Relaxed structures: In0.125Ga0.875N/In0.25Ga0.75N on GaN(0001)

Each layer is strained to the substrate's lattice, and an alloy is one quasirandom cell.

A superlattice of the two layers (Ga38In10N48), relaxed in r2SCAN:
96
Lattice="6.364 0 0 -3.182 5.5114 0 0 0 32.0928" pbc="T T T"
N 1.692 0.843 0.547
N 4.647 0.842 0.54
N 3.17 3.659 0.577
N -0.011 3.765 0.788
In -0.014 1.763 1.324
Ga 3.171 1.821 1.284
Ga -1.632 4.599 1.314
Ga 1.609 4.6 1.313
N -1.707 4.662 3.249
N 1.692 4.663 3.248
N 3.175 1.837 3.284
N -0.007 1.734 3.422
Ga 1.593 0.913 4.011
Ga 4.757 0.914 4.012
In -0.007 3.716 4.012
Ga 3.174 3.681 3.965
N 3.179 3.673 5.931
N 1.595 0.909 5.968
N 4.762 0.909 5.969
N -0.003 3.675 6.124
Ga -0.003 1.817 6.649
Ga 3.179 1.842 6.613
Ga -1.613 4.593 6.654
Ga 1.608 4.593 6.654
N 0.001 1.832 8.605
N 3.183 1.851 8.554
N -1.606 4.597 8.589
N 1.609 4.596 8.589
Ga 1.61 0.921 9.222
Ga 4.757 0.92 9.221
Ga 0.002 3.692 9.214
Ga 3.184 3.671 9.248
N 1.693 0.882 11.145
N 4.681 0.881 11.144
N 3.187 3.671 11.196
N 0.005 3.785 11.157
Ga -1.593 4.61 11.833
Ga 1.604 4.61 11.834
In 0.004 1.835 11.906
Ga 3.188 1.84 11.867
N 3.194 1.853 13.837
N -1.677 4.654 13.775
N 1.699 4.655 13.776
N 0.009 1.749 14.011
Ga 1.632 0.908 14.533
Ga 4.754 0.907 14.542
Ga 3.193 3.69 14.515
In 0.012 3.739 14.601
N 1.721 0.858 16.463
N 4.675 0.857 16.478
N 3.196 3.672 16.514
N 0.017 3.782 16.697
In 0.02 1.785 17.24
Ga 3.194 1.83 17.217
Ga -1.598 4.616 17.231
Ga 1.63 4.611 17.246
N 3.187 1.838 19.222
N -1.672 4.673 19.16
N 1.699 4.663 19.185
N 0.025 1.752 19.331
Ga 4.792 0.928 19.915
Ga 3.208 3.695 19.864
Ga 1.597 0.91 19.951
In 0.001 3.716 19.976
N 4.868 0.968 21.839
N 3.294 3.732 21.794
N 1.515 0.859 21.919
N -0.076 3.628 22.093
Ga 0 1.812 22.659
In 3.193 1.851 22.673
Ga -1.609 4.594 22.665
In 1.645 4.604 22.722
N -1.621 4.586 24.649
N -0.014 1.819 24.668
N 3.175 1.844 24.794
N 1.596 4.588 24.833
Ga -0.03 3.671 25.345
Ga 1.58 0.9 25.352
Ga 4.763 0.921 25.403
Ga 3.19 3.673 25.424
N 1.664 0.863 27.285
N 4.676 0.877 27.322
N -0.024 3.769 27.297
N 3.176 3.664 27.367
Ga 3.164 1.825 28.014
Ga -1.609 4.599 28.002
Ga 1.58 4.596 27.983
In -0.003 1.831 28.082
N -1.697 4.642 29.943
N 1.667 4.638 29.932
N 3.163 1.838 29.992
N -0.013 1.739 30.183
Ga 1.607 0.894 30.707
Ga 4.727 0.893 30.695
Ga 3.166 3.677 30.669
In -0.013 3.728 30.782

A superlattice of the two layers (Ga38In10N48), relaxed in r2SCAN:
96
Lattice="6.364 0 0 -3.182 5.5114 0 0 0 32.0928" pbc="T T T"
N -0.026 1.689 0.572
N -1.727 4.631 0.586
N 3.167 1.822 0.814
N 1.665 4.627 0.793
Ga 1.544 0.887 1.356
Ga 4.78 0.908 1.414
In -0.058 3.629 1.369
Ga 3.18 3.673 1.418
N 1.569 0.904 3.329
N 4.779 0.918 3.365
N 3.187 3.671 3.36
N -0.012 3.661 3.49
Ga 3.17 1.828 3.984
Ga -1.609 4.593 4.046
Ga 1.6 4.59 4.027
Ga -0.002 1.817 4.063
N 3.176 1.84 5.932
N -0.001 1.829 6.009
N -1.606 4.592 5.979
N 1.601 4.59 5.967
Ga 1.61 0.913 6.616
Ga 4.748 0.911 6.606
Ga -0.001 3.692 6.611
Ga 3.178 3.663 6.628
N 1.693 0.876 8.535
N 4.672 0.874 8.528
N 0.001 3.786 8.55
N 3.183 3.667 8.585
Ga -1.596 4.608 9.23
Ga 1.599 4.609 9.23
In -0.001 1.829 9.276
Ga 3.185 1.832 9.259
N 3.19 1.841 11.236
N -1.676 4.656 11.173
N 1.689 4.657 11.173
N 0.005 1.745 11.37
Ga 1.612 0.913 11.936
Ga 4.766 0.912 11.943
Ga 3.189 3.687 11.889
In 0.007 3.721 11.991
N 1.62 0.914 13.887
N 4.767 0.913 13.9
N 3.192 3.67 13.866
N 0.012 3.679 14.098
Ga 0.016 1.8 14.563
Ga 3.189 1.839 14.575
Ga -1.61 4.611 14.583
Ga 1.632 4.606 14.596
N 0.022 1.729 16.483
N 1.694 4.646 16.521
N -1.67 4.657 16.496
N 3.185 1.837 16.553
Ga 1.58 0.91 17.222
Ga 4.805 0.928 17.187
Ga 3.208 3.69 17.192
In -0.001 3.665 17.256
N 4.888 0.986 19.111
N 3.297 3.737 19.107
N 1.509 0.873 19.192
N -0.072 3.631 19.374
Ga -1.603 4.605 19.947
Ga 0.007 1.822 19.959
In 3.198 1.848 19.95
In 1.644 4.62 19.997
N -1.612 4.597 21.928
N -0.005 1.829 21.956
N 3.187 1.854 22.07
N 1.608 4.598 22.108
Ga 1.594 0.909 22.627
Ga -0.019 3.686 22.618
Ga 4.769 0.928 22.683
Ga 3.2 3.682 22.708
N 1.682 0.871 24.552
N 4.684 0.885 24.601
N -0.011 3.787 24.562
N 3.188 3.673 24.657
In 0.013 1.846 25.325
Ga 3.173 1.827 25.3
Ga -1.589 4.614 25.278
Ga 1.585 4.606 25.27
N 1.662 4.641 27.223
N -1.665 4.655 27.213
N 3.169 1.828 27.286
N 0.01 1.755 27.408
Ga 3.191 3.688 27.903
Ga 1.59 0.898 28
Ga 4.769 0.913 27.957
In -0.012 3.711 28.09
N 3.28 3.712 29.841
N 4.842 0.957 29.881
N 1.519 0.852 29.962
N -0.088 3.617 30.204
Ga -0.011 1.775 30.693
Ga -1.638 4.595 30.719
In 3.184 1.84 30.762
In 1.649 4.604 30.784
